Relaxed structures from a DFT study of the reaction O-H* + GeCl4 → O-GeCl3* + HCl (first ligand exchange) on α-cristobalite SiO2(101) with 4.9 single silanols per nm²

They can include metastable forms, forms that only their symmetry keeps from distorting, and reference structures, such as a clean host or a free molecule. Many lattices were held, and may come from another functional. Learned potentials proposed many of the starting structures, and made any amorphous part.

A slab (4 Cl, 1 Ge, 16 H, 64 O and 32 Si atoms), relaxed in r2SCAN+rVV10 with the first 40 atoms held:
117
Lattice="12.8567 0 0 -2.0524 12.6918 0 0 0 25" pbc="T T F"
H 7.08 2.814 6
H 3.353 5.987 6
H -0.375 9.16 6
H 8.755 12.333 6
H 1.73 0.184 6.474
H 10.859 3.357 6.474
H 7.132 6.53 6.474
H 3.405 9.703 6.474
O 5.86 1.102 7.332
O 2.133 4.275 7.332
O 11.262 7.448 7.332
O 7.535 10.621 7.332
Si 6.589 2.542 7.355
Si 2.862 5.715 7.355
Si -0.866 8.888 7.355
Si 8.264 12.061 7.355
Si 2.254 0.295 7.843
O 9.267 0.518 7.774
Si 11.383 3.467 7.843
O 5.539 3.691 7.774
Si 7.656 6.64 7.843
O 1.812 6.864 7.774
Si 3.929 9.813 7.843
O 10.941 10.037 7.774
O 0 2.816 7.898
O 9.129 5.989 7.898
O 5.402 9.162 7.898
O 1.675 12.335 7.898
Si 5.232 0.017 8.345
O 2.383 1.84 8.29
Si 1.505 3.19 8.345
O 11.512 5.013 8.29
Si 10.634 6.363 8.345
O 7.785 8.186 8.29
Si 6.907 9.536 8.345
O 4.058 11.358 8.29
O 7.806 2.577 8.414
O 4.078 5.75 8.414
O 0.351 8.923 8.414
O 9.481 12.096 8.414
Si 9.11 1.721 8.849
Si 1.645 8.065 8.847
Si 10.777 11.239 8.842
O 10.41 2.678 8.865
Si 5.378 4.893 8.857
O 6.681 5.848 8.865
O 2.953 9.018 8.87
O -0.77 12.187 8.868
O 1.551 3.844 9.816
O 10.662 7.011 9.821
O 6.939 10.143 9.843
O 5.246 0.612 9.851
O 8.954 1.137 10.347
O 1.399 7.49 10.336
O 10.53 10.66 10.324
O 5.195 4.323 10.358
O 0.215 2.072 11.198
O 9.27 5.299 11.226
Si 4.656 0.361 11.332
Si 0.922 3.527 11.262
Si 10.033 6.726 11.277
O 5.527 8.464 11.29
Si 6.331 9.868 11.312
O 1.864 11.61 11.363
O -0.158 4.667 11.632
O 3.628 1.543 11.708
O 9.002 7.906 11.661
O 5.319 11.077 11.68
Si -1.749 10.811 11.823
Si 9.504 1.343 11.858
Si 5.717 4.498 11.886
O 3.424 6.974 11.943
Si 1.941 7.595 11.852
O -0.284 10.129 11.888
O 10.977 0.721 12.07
O 7.194 3.876 12.064
Si 12.53 1.055 12.346
O 9.596 2.901 12.256
O 5.822 6.056 12.309
O 2.065 9.139 12.346
O -1.559 12.357 12.255
O 5.86 0.396 12.417
O 2.094 3.574 12.371
Si 8.731 4.263 12.357
O 11.223 6.73 12.372
Si 4.928 7.397 12.358
O 7.497 9.878 12.431
Si 1.211 10.514 12.35
O 8.484 0.541 12.823
Si 3.402 2.726 12.803
O 4.696 3.692 12.847
Si -0.358 5.818 12.757
O 0.955 6.763 12.823
Si 8.841 9.044 12.808
O 10.096 10.061 12.824
Si 5.148 12.264 12.759
O -0.114 1.747 13.805
O 8.874 4.939 13.827
O 5.019 8.015 13.857
O 1.233 11.154 13.851
H 0.781 1.692 14.176
H 9.769 5.017 14.185
O -0.728 5.138 14.187
H 4.263 8.495 14.21
O 3.01 2.121 14.254
O 8.752 8.412 14.291
O 4.887 11.644 14.258
H -0.381 4.255 14.359
H 8.255 7.597 14.408
H 5.614 11.172 14.678
H 3.681 1.641 14.766
Cl -0.547 8.863 15.172
H 3.982 12.663 15.294
Ge 0.857 10.425 15.392
Cl 5.377 0.815 16.062
Cl 2.662 9.635 16.194
Cl 0.053 11.931 16.626

A slab (4 Cl, 1 Ge, 16 H, 64 O and 32 Si atoms), relaxed in r2SCAN+rVV10 with the first 40 atoms held:
117
Lattice="12.8567 0 0 -2.0524 12.6918 0 0 0 25" pbc="T T F"
H 7.08 2.814 6
H 3.353 5.987 6
H -0.375 9.16 6
H 8.755 12.333 6
H 1.73 0.184 6.474
H 10.859 3.357 6.474
H 7.132 6.53 6.474
H 3.405 9.703 6.474
O 5.86 1.102 7.332
O 2.133 4.275 7.332
O 11.262 7.448 7.332
O 7.535 10.621 7.332
Si 6.589 2.542 7.355
Si 2.862 5.715 7.355
Si -0.866 8.888 7.355
Si 8.264 12.061 7.355
Si 2.254 0.295 7.843
O 9.267 0.518 7.774
Si 11.383 3.467 7.843
O 5.539 3.691 7.774
Si 7.656 6.64 7.843
O 1.812 6.864 7.774
Si 3.929 9.813 7.843
O 10.941 10.037 7.774
O 0 2.816 7.898
O 9.129 5.989 7.898
O 5.402 9.162 7.898
O 1.675 12.335 7.898
Si 5.232 0.017 8.345
O 2.383 1.84 8.29
Si 1.505 3.19 8.345
O 11.512 5.013 8.29
Si 10.634 6.363 8.345
O 7.785 8.186 8.29
Si 6.907 9.536 8.345
O 4.058 11.358 8.29
O 7.806 2.577 8.414
O 4.078 5.75 8.414
O 0.351 8.923 8.414
O 9.481 12.096 8.414
Si 1.648 8.064 8.85
Si 10.777 11.24 8.847
Si 9.108 1.719 8.853
O 10.409 2.676 8.864
Si 5.378 4.893 8.856
O 6.681 5.847 8.866
O 2.95 9.024 8.869
O -0.768 12.187 8.867
O 5.261 0.629 9.848
O 1.532 3.838 9.817
O 10.641 7.007 9.825
O 6.956 10.16 9.827
O 8.93 1.136 10.348
O 1.428 7.492 10.344
O 10.556 10.675 10.341
O 5.178 4.328 10.357
O 0.114 2.123 11.21
Si 4.629 0.391 11.305
Si 0.867 3.557 11.255
O 9.234 5.342 11.279
Si 10.006 6.765 11.29
O 5.478 8.514 11.256
Si 6.302 9.908 11.275
O 1.788 11.655 11.3
O -0.177 4.733 11.605
O 8.992 7.967 11.65
O 5.293 11.136 11.579
O 3.613 1.579 11.69
Si 9.425 1.355 11.878
Si 5.687 4.525 11.886
Si 1.946 7.617 11.872
Si 11.056 10.867 11.865
O 3.431 7.025 12.023
O -0.323 10.211 12.013
O 10.895 0.73 12.117
O 7.154 3.888 12.076
O 9.544 2.917 12.247
O 5.804 6.083 12.293
O 2.052 9.188 12.304
Si 1.203 10.54 12.299
O -1.623 12.42 12.27
Si 12.442 1.107 12.367
O 2.042 3.584 12.363
Si 8.689 4.284 12.387
O 11.204 6.783 12.377
Si 4.954 7.451 12.371
O 7.444 9.914 12.412
O 5.755 0.324 12.472
O 8.361 0.585 12.826
Si 3.362 2.759 12.789
O 4.648 3.732 12.845
Si -0.381 5.863 12.754
O 0.934 6.808 12.827
Si 8.784 9.089 12.811
O 10.041 10.106 12.843
Si 5.097 12.213 12.765
O -0.195 1.813 13.818
O 1.431 11.279 13.827
H 2.094 12.003 13.849
O 8.803 4.908 13.874
O 5.163 8.058 13.858
H 4.977 8.989 14.039
O 4.946 11.339 14.123
H 0.696 1.758 14.193
O 2.957 2.133 14.227
H 9.684 5.091 14.225
O -0.743 5.159 14.17
H -0.431 4.259 14.319
O 8.668 8.452 14.285
H 7.898 7.909 14.484
H 3.593 1.669 14.793
H 4.552 11.746 14.909
Cl -0.127 9.214 15.059
Ge 1.2 10.793 15.757
Cl 4.695 0.008 15.876
Cl 2.753 9.562 16.552
Cl -0.227 11.828 16.962

A slab (4 Cl, 1 Ge, 16 H, 64 O and 32 Si atoms), relaxed in r2SCAN+rVV10 with the first 40 atoms held:
117
Lattice="12.8567 0 0 -2.0524 12.6918 0 0 0 25" pbc="T T F"
H 7.08 2.814 6
H 3.353 5.987 6
H -0.375 9.16 6
H 8.755 12.333 6
H 1.73 0.184 6.474
H 10.859 3.357 6.474
H 7.132 6.53 6.474
H 3.405 9.703 6.474
O 5.86 1.102 7.332
O 2.133 4.275 7.332
O 11.262 7.448 7.332
O 7.535 10.621 7.332
Si 6.589 2.542 7.355
Si 2.862 5.715 7.355
Si -0.866 8.888 7.355
Si 8.264 12.061 7.355
Si 2.254 0.295 7.843
O 9.267 0.518 7.774
Si 11.383 3.467 7.843
O 5.539 3.691 7.774
Si 7.656 6.64 7.843
O 1.812 6.864 7.774
Si 3.929 9.813 7.843
O 10.941 10.037 7.774
O 0 2.816 7.898
O 9.129 5.989 7.898
O 5.402 9.162 7.898
O 1.675 12.335 7.898
Si 5.232 0.017 8.345
O 2.383 1.84 8.29
Si 1.505 3.19 8.345
O 11.512 5.013 8.29
Si 10.634 6.363 8.345
O 7.785 8.186 8.29
Si 6.907 9.536 8.345
O 4.058 11.358 8.29
O 7.806 2.577 8.414
O 4.078 5.75 8.414
O 0.351 8.923 8.414
O 9.481 12.096 8.414
Si 10.781 11.24 8.848
Si 9.107 1.72 8.851
O 10.409 2.676 8.866
Si 5.377 4.892 8.856
O 6.681 5.847 8.867
Si 1.648 8.065 8.852
O 2.955 9.017 8.868
O -0.772 12.193 8.866
O 5.274 0.64 9.834
O 1.537 3.839 9.82
O 10.637 7.004 9.826
O 6.94 10.155 9.834
O 1.418 7.497 10.346
O 10.574 10.671 10.342
O 8.926 1.14 10.35
O 5.174 4.327 10.357
O 0.094 2.151 11.21
O 1.784 11.632 11.225
Si 4.613 0.361 11.275
Si 0.872 3.571 11.26
O 9.207 5.345 11.271
Si 9.99 6.764 11.284
O 5.479 8.492 11.268
Si 6.286 9.897 11.281
O 3.587 1.558 11.621
O -0.154 4.765 11.612
O 8.977 7.97 11.641
O 5.261 11.11 11.603
Si 9.424 1.362 11.876
Si 5.659 4.502 11.896
Si 1.931 7.659 11.872
Si 11.083 10.876 11.864
O 3.403 7.024 12.028
O 10.892 0.742 12.121
O 7.135 3.886 12.097
O -0.308 10.23 12.055
O 9.527 2.924 12.256
O 5.765 6.058 12.321
O 2.07 9.22 12.289
Si 1.229 10.597 12.348
O -1.626 12.438 12.252
O 5.764 0.351 12.418
Si 12.441 1.12 12.36
O 2.038 3.57 12.381
Si 8.67 4.29 12.386
O 11.174 6.776 12.384
Si 4.927 7.434 12.374
O 7.431 9.915 12.42
Si 5.078 12.24 12.744
O 8.377 0.57 12.831
Si 3.348 2.696 12.751
O 4.624 3.686 12.837
Si -0.383 5.892 12.757
O 0.904 6.871 12.839
Si 8.787 9.101 12.794
O 10.035 10.125 12.829
O -0.197 1.819 13.817
O 1.392 11.305 13.814
O 8.804 4.931 13.869
O 5.132 8.053 13.863
H 4.966 8.993 14.003
H 0.709 1.784 14.16
O 2.985 1.978 14.169
H 9.696 5.095 14.203
O -0.73 5.179 14.177
O 4.879 11.461 14.171
H 3.314 1.079 14.3
H -0.426 4.272 14.306
O 8.695 8.467 14.276
H 2.21 11.113 14.289
H 8.019 7.801 14.441
H 5.461 11.706 14.895
Cl -0.955 8.852 15.229
Cl 2.489 8.635 15.691
Ge 0.631 9.17 16.576
Cl 0.712 11.211 17.152
Cl 0.353 7.987 18.309

A slab (4 Cl, 1 Ge, 16 H, 64 O and 32 Si atoms), relaxed in r2SCAN+rVV10 with the first 40 atoms held:
117
Lattice="12.8567 0 0 -2.0524 12.6918 0 0 0 25" pbc="T T F"
H 7.08 2.814 6
H 3.353 5.987 6
H -0.375 9.16 6
H 8.755 12.333 6
H 1.73 0.184 6.474
H 10.859 3.357 6.474
H 7.132 6.53 6.474
H 3.405 9.703 6.474
O 5.86 1.102 7.332
O 2.133 4.275 7.332
O 11.262 7.448 7.332
O 7.535 10.621 7.332
Si 6.589 2.542 7.355
Si 2.862 5.715 7.355
Si -0.866 8.888 7.355
Si 8.264 12.061 7.355
Si 2.254 0.295 7.843
O 9.267 0.518 7.774
Si 11.383 3.467 7.843
O 5.539 3.691 7.774
Si 7.656 6.64 7.843
O 1.812 6.864 7.774
Si 3.929 9.813 7.843
O 10.941 10.037 7.774
O 0 2.816 7.898
O 9.129 5.989 7.898
O 5.402 9.162 7.898
O 1.675 12.335 7.898
Si 5.232 0.017 8.345
O 2.383 1.84 8.29
Si 1.505 3.19 8.345
O 11.512 5.013 8.29
Si 10.634 6.363 8.345
O 7.785 8.186 8.29
Si 6.907 9.536 8.345
O 4.058 11.358 8.29
O 7.806 2.577 8.414
O 4.078 5.75 8.414
O 0.351 8.923 8.414
O 9.481 12.096 8.414
Si 9.106 1.719 8.855
O 10.408 2.675 8.866
Si 5.378 4.892 8.855
O 6.681 5.848 8.866
Si 1.651 8.066 8.852
O 2.954 9.021 8.866
Si 10.781 11.238 8.854
O -0.774 12.194 8.866
O 5.251 0.665 9.821
O 1.523 3.832 9.823
O 10.649 7.004 9.825
O 6.926 10.177 9.825
O 1.457 7.49 10.349
O 8.915 1.147 10.355
O 5.183 4.323 10.355
O 10.588 10.661 10.352
O 0.042 2.177 11.23
O 9.175 5.35 11.239
O 5.459 8.517 11.236
O 1.731 11.69 11.217
Si 4.566 0.418 11.256
Si 0.835 3.59 11.257
Si 9.966 6.765 11.262
Si 6.245 9.935 11.262
O 3.545 1.625 11.587
O -0.185 4.8 11.58
O 8.953 7.979 11.591
O 5.226 11.146 11.587
Si 9.37 1.362 11.897
Si 5.641 4.533 11.897
Si 1.921 7.703 11.887
Si 11.05 10.882 11.89
O 3.393 7.101 12.146
O -0.332 10.283 12.149
O 10.842 0.758 12.163
O 7.113 3.928 12.155
O -1.693 12.452 12.25
O 9.485 2.929 12.269
O 5.76 6.098 12.277
O 2.034 9.27 12.261
O 5.721 0.438 12.389
Si 12.391 1.14 12.378
O 1.989 3.61 12.391
Si 8.661 4.312 12.384
O 11.126 6.786 12.393
Si 4.939 7.484 12.382
O 7.4 9.959 12.396
Si 1.217 10.657 12.365
Si 3.311 2.742 12.741
Si -0.41 5.916 12.735
Si 8.725 9.096 12.746
Si 4.991 12.263 12.74
O 8.311 0.572 12.833
O 4.581 3.742 12.832
O 0.866 6.907 12.823
O 9.994 10.096 12.832
O -0.216 1.828 13.835
O 8.897 5.005 13.841
O 5.168 8.184 13.837
O 1.469 11.365 13.815
H 0.7 1.798 14.155
O 2.95 2.014 14.152
H 9.802 4.956 14.181
O -0.757 5.194 14.153
H 6.071 8.135 14.183
O 8.381 8.372 14.163
H 2.378 11.325 14.152
O 4.632 11.531 14.151
H 3.313 1.135 14.317
H -0.369 4.327 14.324
H 8.765 7.502 14.327
H 4.993 10.649 14.304
Cl 0.009 8.671 15.322
Cl -1.286 11.884 15.668
Ge -0.118 10.369 16.576
Cl 1.821 11.098 17.037
Cl -1.06 9.799 18.386

A slab (4 Cl, 1 Ge, 16 H, 64 O and 32 Si atoms), relaxed in r2SCAN+rVV10 with the first 40 atoms held:
117
Lattice="12.8567 0 0 -2.0524 12.6918 0 0 0 25" pbc="T T F"
H 7.08 2.814 6
H 3.353 5.987 6
H -0.375 9.16 6
H 8.755 12.333 6
H 1.73 0.184 6.474
H 10.859 3.357 6.474
H 7.132 6.53 6.474
H 3.405 9.703 6.474
O 5.86 1.102 7.332
O 2.133 4.275 7.332
O 11.262 7.448 7.332
O 7.535 10.621 7.332
Si 6.589 2.542 7.355
Si 2.862 5.715 7.355
Si -0.866 8.888 7.355
Si 8.264 12.061 7.355
Si 2.254 0.295 7.843
O 9.267 0.518 7.774
Si 11.383 3.467 7.843
O 5.539 3.691 7.774
Si 7.656 6.64 7.843
O 1.812 6.864 7.774
Si 3.929 9.813 7.843
O 10.941 10.037 7.774
O 0 2.816 7.898
O 9.129 5.989 7.898
O 5.402 9.162 7.898
O 1.675 12.335 7.898
Si 5.232 0.017 8.345
O 2.383 1.84 8.29
Si 1.505 3.19 8.345
O 11.512 5.013 8.29
Si 10.634 6.363 8.345
O 7.785 8.186 8.29
Si 6.907 9.536 8.345
O 4.058 11.358 8.29
O 7.806 2.577 8.414
O 4.078 5.75 8.414
O 0.351 8.923 8.414
O 9.481 12.096 8.414
Si 9.106 1.719 8.854
O 10.408 2.675 8.866
Si 5.378 4.892 8.853
O 6.681 5.848 8.866
Si 1.652 8.064 8.853
O 2.953 9.022 8.866
Si 10.78 11.239 8.852
O -0.773 12.193 8.866
O 5.248 0.658 9.825
O 1.518 3.832 9.824
O 10.653 7.004 9.824
O 6.923 10.179 9.824
O 1.466 7.478 10.348
O 8.912 1.149 10.355
O 5.186 4.318 10.352
O 10.576 10.668 10.35
O 0.051 2.175 11.237
O 9.178 5.347 11.234
O 5.445 8.528 11.234
O 1.72 11.708 11.248
Si 4.566 0.428 11.264
Si 0.835 3.594 11.261
Si 9.967 6.763 11.26
Si 6.238 9.942 11.26
O 3.555 1.645 11.586
O -0.185 4.803 11.59
O 8.95 7.976 11.581
O 5.225 11.156 11.587
Si 9.373 1.363 11.895
Si 5.648 4.537 11.891
Si 1.922 7.704 11.888
Si 11.045 10.881 11.887
O -0.34 10.273 12.126
O 10.845 0.757 12.153
O 7.118 3.928 12.153
O 3.393 7.104 12.165
O 2.034 9.276 12.234
O 9.49 2.929 12.27
O 5.769 6.106 12.256
O -1.694 12.445 12.269
O 5.723 0.448 12.396
Si 12.393 1.138 12.383
O 1.992 3.621 12.393
Si 8.665 4.312 12.382
O 11.121 6.786 12.396
Si 4.943 7.486 12.379
O 7.395 9.957 12.393
Si 1.205 10.652 12.374
Si 3.317 2.76 12.742
Si -0.411 5.923 12.743
Si 8.719 9.092 12.736
Si 4.991 12.27 12.744
O 8.316 0.575 12.835
O 4.586 3.759 12.834
O 0.862 6.918 12.824
O 9.989 10.089 12.827
O -0.227 1.83 13.84
O 8.9 5.009 13.837
O 5.195 8.172 13.838
O 1.429 11.309 13.85
H 0.679 1.781 14.179
O 2.962 2.034 14.156
H 9.805 4.962 14.179
O -0.751 5.199 14.162
H 6.106 8.129 14.165
O 8.375 8.362 14.151
H 2.336 11.263 14.189
O 4.634 11.541 14.155
H 3.378 1.186 14.348
H -0.372 4.327 14.321
H 8.759 7.492 14.314
H 5.02 10.675 14.329
Cl -0.893 8.847 15.168
Cl 2.55 8.45 15.576
Ge 0.715 8.887 16.54
Cl 0.837 10.813 17.414
Cl 0.373 7.448 18.054

A slab (4 Cl, 1 Ge, 16 H, 64 O and 32 Si atoms), relaxed in r2SCAN+rVV10 with the first 40 atoms held:
117
Lattice="12.8567 0 0 -2.0524 12.6918 0 0 0 25" pbc="T T F"
H 7.08 2.814 6
H 3.353 5.987 6
H -0.375 9.16 6
H 8.755 12.333 6
H 1.73 0.184 6.474
H 10.859 3.357 6.474
H 7.132 6.53 6.474
H 3.405 9.703 6.474
O 5.86 1.102 7.332
O 2.133 4.275 7.332
O 11.262 7.448 7.332
O 7.535 10.621 7.332
Si 6.589 2.542 7.355
Si 2.862 5.715 7.355
Si -0.866 8.888 7.355
Si 8.264 12.061 7.355
Si 2.254 0.295 7.843
O 9.267 0.518 7.774
Si 11.383 3.467 7.843
O 5.539 3.691 7.774
Si 7.656 6.64 7.843
O 1.812 6.864 7.774
Si 3.929 9.813 7.843
O 10.941 10.037 7.774
O 0 2.816 7.898
O 9.129 5.989 7.898
O 5.402 9.162 7.898
O 1.675 12.335 7.898
Si 5.232 0.017 8.345
O 2.383 1.84 8.29
Si 1.505 3.19 8.345
O 11.512 5.013 8.29
Si 10.634 6.363 8.345
O 7.785 8.186 8.29
Si 6.907 9.536 8.345
O 4.058 11.358 8.29
O 7.806 2.577 8.414
O 4.078 5.75 8.414
O 0.351 8.923 8.414
O 9.481 12.096 8.414
Si 9.107 1.72 8.852
O 10.408 2.676 8.866
Si 5.379 4.893 8.852
O 6.681 5.849 8.865
Si 1.651 8.064 8.853
O 2.953 9.022 8.865
Si 10.78 11.238 8.853
O -0.774 12.193 8.866
O 5.231 0.655 9.829
O 1.527 3.834 9.822
O 10.654 7.004 9.824
O 6.922 10.18 9.824
O 1.462 7.474 10.346
O 10.578 10.662 10.349
O 8.919 1.148 10.352
O 5.198 4.316 10.351
O 0.07 2.167 11.233
O 9.183 5.348 11.236
O 5.442 8.532 11.234
Si 4.566 0.428 11.28
Si 0.844 3.59 11.258
Si 9.972 6.764 11.261
Si 6.239 9.942 11.262
O 1.726 11.705 11.276
O 3.564 1.647 11.626
O -0.181 4.797 11.581
O 8.955 7.975 11.586
O 5.228 11.156 11.597
Si 9.394 1.361 11.887
Si 5.663 4.547 11.886
Si 1.926 7.693 11.883
Si 11.053 10.868 11.886
O 10.866 0.756 12.143
O 3.398 7.085 12.147
O -0.337 10.245 12.124
O 7.127 3.928 12.164
O 5.789 6.116 12.243
O 2.045 9.262 12.237
O 9.503 2.928 12.265
O -1.676 12.434 12.261
O 5.741 0.456 12.394
Si 12.415 1.128 12.377
O 1.996 3.624 12.394
Si 8.677 4.309 12.382
O 11.128 6.783 12.394
Si 4.942 7.485 12.375
O 7.398 9.955 12.394
Si 1.205 10.633 12.387
Si -0.405 5.914 12.736
Si 8.722 9.092 12.74
Si 5.008 12.282 12.743
O 8.343 0.57 12.829
Si 3.329 2.783 12.761
O 4.599 3.782 12.834
O 0.868 6.909 12.826
O 9.992 10.09 12.832
O -0.204 1.817 13.835
O 8.916 4.996 13.842
O 5.177 8.162 13.838
O 1.394 11.263 13.871
O -0.758 5.184 14.149
H 0.699 1.759 14.18
O 2.966 2.122 14.201
H 9.825 4.953 14.174
H 6.087 8.124 14.168
O 8.371 8.36 14.153
H 2.297 11.298 14.214
O 4.66 11.579 14.172
H -0.361 4.32 14.316
H 8.753 7.489 14.312
H 5.07 10.729 14.371
H 3.548 1.457 14.586
Cl 6.715 2.344 15.189
Cl 4.522 0.087 16.592
Ge 6.348 1.142 16.888
Cl 5.876 12.474 17.228
Cl 6.132 2.382 18.588

A slab (4 Cl, 1 Ge, 16 H, 64 O and 32 Si atoms), relaxed in r2SCAN+rVV10 with the first 40 atoms held:
117
Lattice="12.8567 0 0 -2.0524 12.6918 0 0 0 25" pbc="T T F"
H 7.08 2.814 6
H 3.353 5.987 6
H -0.375 9.16 6
H 8.755 12.333 6
H 1.73 0.184 6.474
H 10.859 3.357 6.474
H 7.132 6.53 6.474
H 3.405 9.703 6.474
O 5.86 1.102 7.332
O 2.133 4.275 7.332
O 11.262 7.448 7.332
O 7.535 10.621 7.332
Si 6.589 2.542 7.355
Si 2.862 5.715 7.355
Si -0.866 8.888 7.355
Si 8.264 12.061 7.355
Si 2.254 0.294 7.843
O 9.266 0.518 7.774
Si 11.383 3.467 7.843
O 5.539 3.691 7.774
Si 7.656 6.64 7.843
O 1.812 6.864 7.774
Si 3.929 9.813 7.843
O 10.942 10.037 7.774
O 0 2.816 7.898
O 9.129 5.989 7.898
O 5.402 9.162 7.898
O 1.675 12.335 7.898
Si 5.232 0.017 8.345
O 2.383 1.84 8.29
Si 1.505 3.19 8.345
O 11.512 5.013 8.29
Si 10.634 6.363 8.345
O 7.785 8.186 8.29
Si 6.907 9.536 8.345
O 4.058 11.358 8.29
O 7.806 2.577 8.414
O 4.078 5.75 8.414
O 0.351 8.923 8.414
O 9.48 12.096 8.414
Si 9.106 1.719 8.855
O 10.408 2.675 8.866
Si 5.378 4.892 8.854
O 6.68 5.849 8.866
Si 1.652 8.064 8.853
O 2.953 9.022 8.866
Si 10.78 11.239 8.853
O -0.773 12.193 8.866
O 5.249 0.658 9.825
O 1.518 3.833 9.824
O 10.652 7.004 9.824
O 6.924 10.181 9.823
O 1.468 7.477 10.347
O 8.913 1.148 10.355
O 5.187 4.317 10.352
O 10.576 10.668 10.35
O 0.049 2.178 11.24
O 9.176 5.351 11.236
O 5.444 8.532 11.234
Si 4.567 0.432 11.265
Si 0.834 3.596 11.262
Si 9.966 6.766 11.26
Si 6.238 9.946 11.259
O 1.717 11.714 11.252
O 3.559 1.653 11.587
O -0.185 4.806 11.59
O 8.95 7.981 11.582
O 5.226 11.161 11.585
Si 9.375 1.363 11.895
Si 5.65 4.54 11.89
Si 1.924 7.706 11.886
Si 11.046 10.883 11.886
O -0.339 10.274 12.127
O 10.846 0.757 12.155
O 7.118 3.929 12.155
O 5.773 6.109 12.249
O 3.395 7.107 12.167
O 2.036 9.279 12.227
O 9.491 2.931 12.266
O -1.692 12.448 12.264
O 5.724 0.451 12.398
Si 12.393 1.139 12.384
O 1.992 3.624 12.394
Si 8.666 4.313 12.382
O 11.12 6.789 12.395
Si 4.945 7.488 12.378
O 7.394 9.961 12.393
Si 1.205 10.653 12.374
Si 3.319 2.766 12.742
Si -0.41 5.927 12.742
Si 8.718 9.097 12.736
Si 4.992 12.273 12.744
O 8.316 0.578 12.836
O 4.586 3.767 12.835
O 0.863 6.921 12.823
O 9.989 10.094 12.828
O -0.225 1.826 13.842
O 8.902 5.006 13.839
O 5.202 8.171 13.837
O 1.432 11.304 13.853
H 0.682 1.777 14.18
O 2.964 2.042 14.157
H 9.809 4.961 14.179
O -0.751 5.206 14.163
H 6.115 8.129 14.161
O 8.371 8.368 14.151
H 2.341 11.26 14.188
O 4.636 11.542 14.155
H -0.361 4.34 14.33
H 8.768 7.506 14.324
H 5.029 10.679 14.331
H 3.394 1.204 14.36
Cl -0.895 8.846 15.121
Cl 2.55 8.422 15.524
Ge 0.712 8.827 16.495
Cl 0.838 10.714 17.448
Cl 0.363 7.327 17.947

A slab (3 Cl, 1 Ge, 15 H, 64 O and 32 Si atoms), relaxed in r2SCAN+rVV10 with the first 40 atoms held:
115
Lattice="12.8567 0 0 -2.0524 12.6918 0 0 0 25" pbc="T T F"
H 7.08 2.814 6
H 3.353 5.987 6
H -0.375 9.16 6
H 8.755 12.333 6
H 1.73 0.184 6.474
H 10.859 3.357 6.474
H 7.132 6.53 6.474
H 3.405 9.703 6.474
O 5.86 1.102 7.332
O 2.133 4.275 7.332
O 11.262 7.448 7.332
O 7.535 10.621 7.332
Si 6.589 2.542 7.355
Si 2.862 5.715 7.355
Si -0.866 8.888 7.355
Si 8.264 12.061 7.355
Si 2.254 0.295 7.843
O 9.267 0.518 7.774
Si 11.383 3.467 7.843
O 5.539 3.691 7.774
Si 7.656 6.64 7.843
O 1.812 6.864 7.774
Si 3.929 9.813 7.843
O 10.941 10.037 7.774
O 0 2.816 7.898
O 9.129 5.989 7.898
O 5.402 9.162 7.898
O 1.675 12.335 7.898
Si 5.232 0.017 8.345
O 2.383 1.84 8.29
Si 1.505 3.19 8.345
O 11.512 5.013 8.29
Si 10.634 6.363 8.345
O 7.785 8.186 8.29
Si 6.907 9.536 8.345
O 4.058 11.358 8.29
O 7.806 2.577 8.414
O 4.078 5.75 8.414
O 0.351 8.923 8.414
O 9.481 12.096 8.414
Si 10.775 11.238 8.849
Si 9.107 1.719 8.855
O 10.409 2.676 8.864
Si 5.379 4.893 8.853
O 6.681 5.849 8.866
Si 1.651 8.065 8.853
O 2.953 9.022 8.867
O -0.772 12.186 8.868
O 5.249 0.641 9.837
O 1.529 3.829 9.824
O 10.671 7.01 9.82
O 6.927 10.18 9.823
O 10.523 10.664 10.336
O 8.93 1.152 10.356
O 5.189 4.324 10.354
O 1.463 7.485 10.352
O 0.114 2.127 11.24
O 9.221 5.319 11.206
O 5.462 8.511 11.222
Si 4.607 0.405 11.298
Si 0.867 3.562 11.266
Si 9.993 6.743 11.253
Si 6.256 9.926 11.263
O 1.736 11.692 11.26
O 3.6 1.619 11.65
O -0.169 4.756 11.604
O 8.959 7.935 11.586
O 5.242 11.13 11.612
Si 9.407 1.358 11.893
Si 5.676 4.54 11.885
Si 1.928 7.682 11.891
Si 11.03 10.834 11.862
O -0.355 10.183 11.998
O 10.881 0.747 12.138
O 7.149 3.929 12.124
O 3.406 7.093 12.145
O 9.526 2.923 12.281
O 5.791 6.106 12.265
O 2.021 9.251 12.28
Si 1.164 10.614 12.316
O -1.671 12.388 12.276
O 5.764 0.395 12.425
Si 12.434 1.096 12.381
O 2.031 3.606 12.386
Si 8.696 4.303 12.363
O 11.148 6.761 12.385
Si 4.953 7.481 12.373
O 7.419 9.925 12.387
Si -0.395 5.887 12.745
Si 8.73 9.049 12.743
O 8.35 0.581 12.831
Si 3.359 2.766 12.77
O 4.632 3.76 12.844
O 0.88 6.882 12.83
O 10.005 10.042 12.831
Si 5.051 12.241 12.784
O -0.181 1.785 13.839
O 8.916 5.029 13.81
O 5.175 8.184 13.827
O 1.305 11.329 13.774
H 0.727 1.75 14.175
O 2.979 2.121 14.214
H 9.814 4.97 14.168
O -0.75 5.172 14.164
H 6.086 8.182 14.159
O 8.387 8.309 14.153
O 4.869 11.535 14.227
H -0.378 4.297 14.328
H 8.69 7.397 14.255
H 4.856 10.571 14.263
H 3.573 1.491 14.637
Ge 1.201 10.779 15.42
Cl 2.539 9.185 15.767
Cl -0.787 10.18 15.821
Cl 1.72 12.465 16.595
